Relaxed crystal structures

NdIrSb (P63mc), relaxed in r2SCAN:
{"group": "P6_3mc", "cell": {"a": 9.189, "c": 7.444}, "sites": [["Nd", "2a", 0, 0, 0.5], ["Nd", "6c", 0.5254, 0.4746, 0.5228], ["Ir", "6c", 0.1673, 0.8327, 0.3305], ["Ir", "2b", "1/3", "2/3", 0.7414], ["Sb", "6c", 0.8351, 0.1649, 0.2209], ["Sb", "2b", "1/3", "2/3", 0.3583]]}

Nd8Pt9Sb7 (F-43m), relaxed in r2SCAN:
{"group": "F-43m", "cell": {"a": 13.434}, "sites": [["Pt", "4a", 0, 0, 0], ["Sb", "4b", 0.5, 0.5, 0.5], ["Sb", "24g", -0.0026, 0.25, 0.25], ["Nd", "24f", 0.2437, 0, 0], ["Nd", "4c", 0.25, 0.25, 0.25], ["Nd", "4d", 0.75, 0.75, 0.75], ["Pt", "16e", 0.1306, 0.1306, 0.1306], ["Pt", "16e", 0.624, 0.624, 0.624]]}

Nd5GaSb3 (P63/mcm), relaxed in r2SCAN:
{"group": "P6_3/mcm", "cell": {"a": 9.555, "c": 6.495}, "sites": [["Nd", "6g", 0.2605, 0, 0.25], ["Nd", "4d", "1/3", "2/3", 0], ["Sb", "6g", 0.6161, 0, 0.25], ["Ga", "2b", 0, 0, 0]]}

Nd5GeSb3 (P63/mcm), relaxed in r2SCAN:
{"group": "P6_3/mcm", "cell": {"a": 9.516, "c": 6.621}, "sites": [["Nd", "6g", 0.2559, 0, 0.25], ["Nd", "4d", "1/3", "2/3", 0], ["Sb", "6g", 0.6085, 0, 0.25], ["Ge", "2b", 0, 0, 0]]}

NdRhSb (P-62m), relaxed in r2SCAN:
{"group": "P-62m", "cell": {"a": 7.55, "c": 4.07}, "sites": [["Nd", "3f", 0.5972, 0, 0], ["Sb", "3g", 0.2613, 0, 0.5], ["Rh", "1a", 0, 0, 0], ["Rh", "2d", "1/3", "2/3", 0.5]]}
